Relaxed structures: Fm-3m LiF(100) on R-3m RbPrSe2(10-11)

9 cells of LiF(100) on 2 of RbPrSe2(10-11), with [011] along [01-1-1]; the film is strained by +2.5% and −3.2% in the plane and +0.6% along its normal. The learned potential PET-MAD placed the film on the substrate, for up to three pairs of terminations. DFT then relaxed up to 6 Å on each side of the interface, with the rest of the substrate held and the rest of the film rigid, and the same atoms of each slab alone.

The interface (81 F, 81 Li, 10 Pr, 10 Rb and 20 Se atoms), relaxed in r2SCAN+rVV10:
202
Lattice="-2.1889 8.0227 0 -8.7556 0 0 0 0 50.4" pbc="T T F"
Rb -4.412 5.209 6.663
Se -6.527 7.604 7.543
Se -2.228 7.539 7.582
Pr -6.583 1.021 8.67
Pr -2.172 1.11 8.716
Se -4.403 3.042 9.517
Se -8.729 2.973 9.574
Rb -6.605 5.542 10.359
Rb -2.145 5.525 10.375
Se -6.556 0.038 11.412
Se -2.198 0.036 11.42
Pr -8.756 1.921 12.362
Pr -4.378 1.921 12.362
Se -6.567 3.723 13.354
Se -2.189 3.723 13.354
Rb -8.756 6.231 14.234
Rb -4.378 6.231 14.234
Se -8.756 0.717 15.114
Se -4.378 0.717 15.114
Pr -6.567 2.518 16.106
Pr -2.189 2.518 16.106
Se -8.756 4.32 17.098
Se -4.378 4.32 17.098
Rb -6.567 6.828 17.978
Rb -2.189 6.828 17.978
Se -6.567 1.314 18.858
Se -2.189 1.314 18.858
Pr -4.376 3.091 19.843
Pr -8.752 3.096 19.852
Se -6.558 4.963 20.781
Se -2.189 4.962 20.771
Rb -8.797 7.495 21.832
Rb -4.319 7.481 21.837
Se -8.765 1.992 22.626
Se -4.352 1.956 22.631
Pr -6.57 3.878 23.45
Pr -2.162 3.937 23.458
Se -8.72 5.437 24.596
Se -4.388 5.391 24.608
Rb -6.512 7.889 25.324
Li -8.408 4.498 27.516
F -5.924 0.908 27.624
F -3.303 1.773 27.63
F -6.689 3.579 27.624
Li -3.07 6.241 27.618
F -8.633 0.027 27.689
Li -7.667 1.794 27.737
F -9.385 2.688 27.662
Li -5.691 5.349 27.672
F -7.377 6.318 27.714
Li -9.163 7.096 27.707
F -4.773 7.19 27.713
Li -1.562 0.926 27.777
Li -4.968 2.736 27.772
Li -2.297 3.623 27.795
F -4.006 4.457 27.8
F -10.113 5.365 27.754
Li -4.255 0.035 28.007
Li -8.642 0.003 29.695
Li -5.983 0.913 29.749
F -1.584 0.924 29.718
F -7.657 1.81 29.696
Li -9.344 2.722 29.697
F -4.996 2.679 29.716
Li -6.698 3.602 29.686
F -2.308 3.57 29.739
F -8.387 4.477 29.714
Li -4.009 4.503 29.728
Li -10.091 5.375 29.699
F -5.723 5.371 29.726
Li -7.439 6.217 29.713
F -3.039 6.272 29.737
Li -4.727 7.133 29.737
F -9.109 7.168 29.715
F -4.252 0.042 29.8
Li -3.269 1.834 29.768
F -8.63 0.029 31.721
Li -4.258 0.018 31.747
F -5.965 0.919 31.733
Li -1.574 0.918 31.727
Li -7.664 1.811 31.727
F -3.28 1.814 31.735
F -9.358 2.699 31.725
Li -4.991 2.702 31.73
F -6.688 3.588 31.722
Li -2.303 3.595 31.732
Li -8.39 4.479 31.725
F -4.013 4.48 31.725
F -10.09 5.374 31.725
Li -5.72 5.368 31.727
F -7.421 6.261 31.73
Li -3.035 6.266 31.727
Li -9.123 7.152 31.727
F -4.737 7.156 31.734
Li -8.632 0.026 33.728
F -4.254 0.026 33.728
Li -5.957 0.917 33.728
F -1.579 0.917 33.728
F -7.659 1.808 33.728
Li -3.281 1.808 33.728
Li -9.362 2.7 33.728
F -4.984 2.7 33.728
Li -6.686 3.591 33.728
F -2.308 3.591 33.728
F -8.389 4.483 33.728
Li -4.011 4.483 33.728
Li -10.091 5.374 33.728
F -5.713 5.374 33.728
Li -7.416 6.266 33.728
F -3.038 6.266 33.728
F -9.118 7.157 33.728
Li -4.741 7.157 33.728
F -8.632 0.026 35.723
Li -4.254 0.026 35.723
F -5.957 0.917 35.723
Li -1.579 0.917 35.723
Li -7.659 1.808 35.723
F -3.281 1.808 35.723
F -9.362 2.7 35.723
Li -4.984 2.7 35.723
F -6.686 3.591 35.723
Li -2.308 3.591 35.723
Li -8.389 4.483 35.723
F -4.011 4.483 35.723
F -10.091 5.374 35.723
Li -5.713 5.374 35.723
F -7.416 6.266 35.723
Li -3.038 6.266 35.723
Li -9.118 7.157 35.723
F -4.741 7.157 35.723
Li -8.632 0.026 37.717
F -4.254 0.026 37.717
Li -5.957 0.917 37.717
F -1.579 0.917 37.717
F -7.659 1.808 37.717
Li -3.281 1.808 37.717
Li -9.362 2.7 37.717
F -4.984 2.7 37.717
Li -6.686 3.591 37.717
F -2.308 3.591 37.717
F -8.389 4.483 37.717
Li -4.011 4.483 37.717
Li -10.091 5.374 37.717
F -5.713 5.374 37.717
Li -7.416 6.266 37.717
F -3.038 6.266 37.717
F -9.118 7.157 37.717
Li -4.741 7.157 37.717
F -8.632 0.026 39.712
Li -4.254 0.026 39.712
F -5.957 0.917 39.712
Li -1.579 0.917 39.712
Li -7.659 1.808 39.712
F -3.281 1.808 39.712
F -9.362 2.7 39.712
Li -4.984 2.7 39.712
F -6.686 3.591 39.712
Li -2.308 3.591 39.712
Li -8.389 4.483 39.712
F -4.011 4.483 39.712
F -10.091 5.374 39.712
Li -5.713 5.374 39.712
F -7.416 6.266 39.712
Li -3.038 6.266 39.712
Li -9.118 7.157 39.712
F -4.741 7.157 39.712
Li -8.628 0.03 41.718
F -4.253 0.025 41.708
Li -5.953 0.921 41.718
F -1.578 0.916 41.708
F -7.658 1.807 41.708
Li -3.278 1.812 41.718
Li -9.358 2.704 41.718
F -4.982 2.699 41.708
Li -6.683 3.595 41.718
F -2.307 3.59 41.708
F -8.387 4.482 41.708
Li -4.007 4.487 41.718
Li -10.088 5.378 41.718
F -5.712 5.373 41.708
Li -7.412 6.27 41.718
F -3.037 6.264 41.708
F -9.117 7.156 41.708
Li -4.737 7.161 41.718
F -8.629 0.026 43.742
Li -4.253 0.023 43.659
F -5.953 0.917 43.742
Li -1.577 0.915 43.659
Li -7.657 1.806 43.659
F -3.278 1.809 43.742
F -9.358 2.7 43.742
Li -4.982 2.697 43.659
F -6.683 3.591 43.742
Li -2.307 3.589 43.659
Li -8.387 4.48 43.659
F -4.008 4.483 43.742
F -10.088 5.374 43.742
Li -5.712 5.372 43.659
F -7.413 6.266 43.742
Li -3.037 6.263 43.659
Li -9.117 7.154 43.659
F -4.737 7.157 43.742

The slab of R-3m RbPrSe2(10-11) alone (10 Pr, 10 Rb and 20 Se atoms), relaxed in r2SCAN+rVV10:
40
Lattice="-2.1889 8.0227 0 -8.7556 0 0 0 0 32" pbc="T T F"
Rb -4.412 5.209 6.532
Se -6.527 7.604 7.411
Se -2.228 7.539 7.45
Pr -6.583 1.021 8.539
Pr -2.172 1.11 8.585
Se -8.729 2.973 9.443
Se -4.403 3.042 9.386
Rb -6.605 5.542 10.228
Rb -2.145 5.525 10.243
Se -6.556 0.038 11.28
Se -2.198 0.036 11.288
Pr -8.756 1.921 12.231
Pr -4.378 1.921 12.231
Se -6.567 3.723 13.223
Se -2.189 3.723 13.223
Rb -8.756 6.231 14.103
Rb -4.378 6.231 14.103
Se -8.756 0.717 14.982
Se -4.378 0.717 14.982
Pr -6.567 2.518 15.975
Pr -2.189 2.518 15.975
Se -8.756 4.32 16.967
Se -4.378 4.32 16.967
Rb -6.567 6.828 17.847
Rb -2.189 6.828 17.847
Se -6.567 1.314 18.726
Se -2.189 1.314 18.726
Pr -8.758 3.106 19.722
Pr -4.374 3.087 19.724
Se -6.554 4.981 20.632
Se -2.201 4.98 20.643
Rb -8.803 7.53 21.711
Rb -4.329 7.515 21.727
Se -8.78 2.041 22.499
Se -4.357 1.972 22.57
Pr -6.58 3.93 23.294
Pr -2.172 4 23.345
Se -4.414 5.426 24.503
Se -8.717 5.48 24.47
Rb -6.542 7.8 25.43

The strained slab of Fm-3m LiF(100) alone (81 F and 81 Li atoms), relaxed in r2SCAN+rVV10:
162
Lattice="-2.1889 8.0227 0 -8.7556 0 0 0 0 30.24" pbc="T T F"
F -8.625 0.025 7.116
F -5.949 0.917 7.116
F -3.274 1.809 7.116
F -9.355 2.699 7.116
F -6.679 3.591 7.116
F -4.003 4.483 7.116
F -10.083 5.374 7.116
F -7.408 6.266 7.116
F -4.734 7.156 7.116
Li -4.249 0.023 7.175
Li -1.572 0.915 7.176
Li -7.651 1.808 7.175
Li -4.978 2.699 7.176
Li -2.303 3.588 7.177
Li -8.382 4.481 7.176
Li -5.705 5.374 7.175
Li -3.032 6.263 7.175
Li -9.113 7.153 7.176
Li -8.626 0.025 9.122
F -4.247 0.026 9.135
Li -5.952 0.915 9.123
F -1.572 0.917 9.135
F -7.652 1.808 9.135
Li -3.278 1.805 9.123
Li -9.357 2.698 9.123
F -4.977 2.7 9.135
Li -6.681 3.589 9.124
F -2.301 3.592 9.136
F -8.382 4.483 9.136
Li -4.005 4.483 9.124
Li -10.086 5.372 9.124
F -5.706 5.375 9.135
Li -7.409 6.265 9.124
F -3.031 6.266 9.136
F -9.111 7.158 9.136
Li -4.734 7.156 9.126
F -8.626 0.027 11.131
Li -4.249 0.025 11.132
F -5.95 0.918 11.131
Li -1.575 0.918 11.131
Li -7.656 1.806 11.132
F -3.275 1.81 11.131
F -9.355 2.701 11.131
Li -4.979 2.699 11.132
F -6.68 3.593 11.131
Li -2.304 3.591 11.13
Li -8.384 4.481 11.131
F -4.005 4.484 11.131
F -10.084 5.376 11.131
Li -5.71 5.372 11.131
F -7.409 6.267 11.131
Li -3.032 6.269 11.132
Li -9.113 7.156 11.13
F -4.734 7.159 11.131
Li -8.626 0.028 13.128
F -4.249 0.028 13.128
Li -5.951 0.919 13.128
F -1.573 0.919 13.128
F -7.654 1.811 13.128
Li -3.276 1.811 13.128
Li -9.356 2.702 13.128
F -4.978 2.702 13.128
Li -6.681 3.594 13.128
F -2.303 3.594 13.128
F -8.383 4.485 13.128
Li -4.005 4.485 13.128
Li -10.086 5.376 13.128
F -5.708 5.376 13.128
Li -7.41 6.268 13.128
F -3.033 6.268 13.128
F -9.113 7.159 13.128
Li -4.735 7.159 13.128
F -8.626 0.028 15.123
Li -4.249 0.028 15.123
F -5.951 0.919 15.123
Li -1.573 0.919 15.123
Li -7.654 1.811 15.123
F -3.276 1.811 15.123
F -9.356 2.702 15.123
Li -4.978 2.702 15.123
F -6.681 3.594 15.123
Li -2.303 3.594 15.123
Li -8.383 4.485 15.123
F -4.005 4.485 15.123
F -10.086 5.376 15.123
Li -5.708 5.376 15.123
F -7.41 6.268 15.123
Li -3.033 6.268 15.123
Li -9.113 7.159 15.123
F -4.735 7.159 15.123
Li -8.626 0.028 17.117
F -4.249 0.028 17.117
Li -5.951 0.919 17.117
F -1.573 0.919 17.117
F -7.654 1.811 17.117
Li -3.276 1.811 17.117
Li -9.356 2.702 17.117
F -4.978 2.702 17.117
Li -6.681 3.594 17.117
F -2.303 3.594 17.117
F -8.383 4.485 17.117
Li -4.005 4.485 17.117
Li -10.086 5.376 17.117
F -5.708 5.376 17.117
Li -7.41 6.268 17.117
F -3.033 6.268 17.117
F -9.113 7.159 17.117
Li -4.735 7.159 17.117
F -8.626 0.028 19.111
Li -4.249 0.028 19.111
F -5.951 0.919 19.111
Li -1.573 0.919 19.111
Li -7.654 1.811 19.111
F -3.276 1.811 19.111
F -9.356 2.702 19.111
Li -4.978 2.702 19.111
F -6.681 3.594 19.111
Li -2.303 3.594 19.111
Li -8.383 4.485 19.111
F -4.005 4.485 19.111
F -10.086 5.376 19.111
Li -5.708 5.376 19.111
F -7.41 6.268 19.111
Li -3.033 6.268 19.111
Li -9.113 7.159 19.111
F -4.735 7.159 19.111
Li -8.623 0.032 21.118
F -4.247 0.027 21.108
Li -5.947 0.923 21.118
F -1.572 0.918 21.108
F -7.652 1.81 21.108
Li -3.272 1.815 21.118
Li -9.352 2.706 21.118
F -4.977 2.701 21.108
Li -6.677 3.598 21.118
F -2.302 3.593 21.108
F -8.382 4.484 21.108
Li -4.002 4.489 21.118
Li -10.082 5.38 21.118
F -5.707 5.375 21.108
Li -7.407 6.272 21.118
F -3.031 6.267 21.108
F -9.111 7.158 21.108
Li -4.731 7.163 21.118
F -8.623 0.028 23.141
Li -4.247 0.025 23.059
F -5.948 0.92 23.141
Li -1.572 0.917 23.059
Li -7.652 1.808 23.059
F -3.272 1.811 23.141
F -9.353 2.702 23.141
Li -4.977 2.7 23.059
F -6.677 3.594 23.141
Li -2.301 3.591 23.059
Li -8.382 4.482 23.059
F -4.002 4.485 23.141
F -10.082 5.377 23.141
Li -5.706 5.374 23.059
F -7.407 6.268 23.141
Li -3.031 6.265 23.059
Li -9.111 7.157 23.059
F -4.732 7.159 23.141
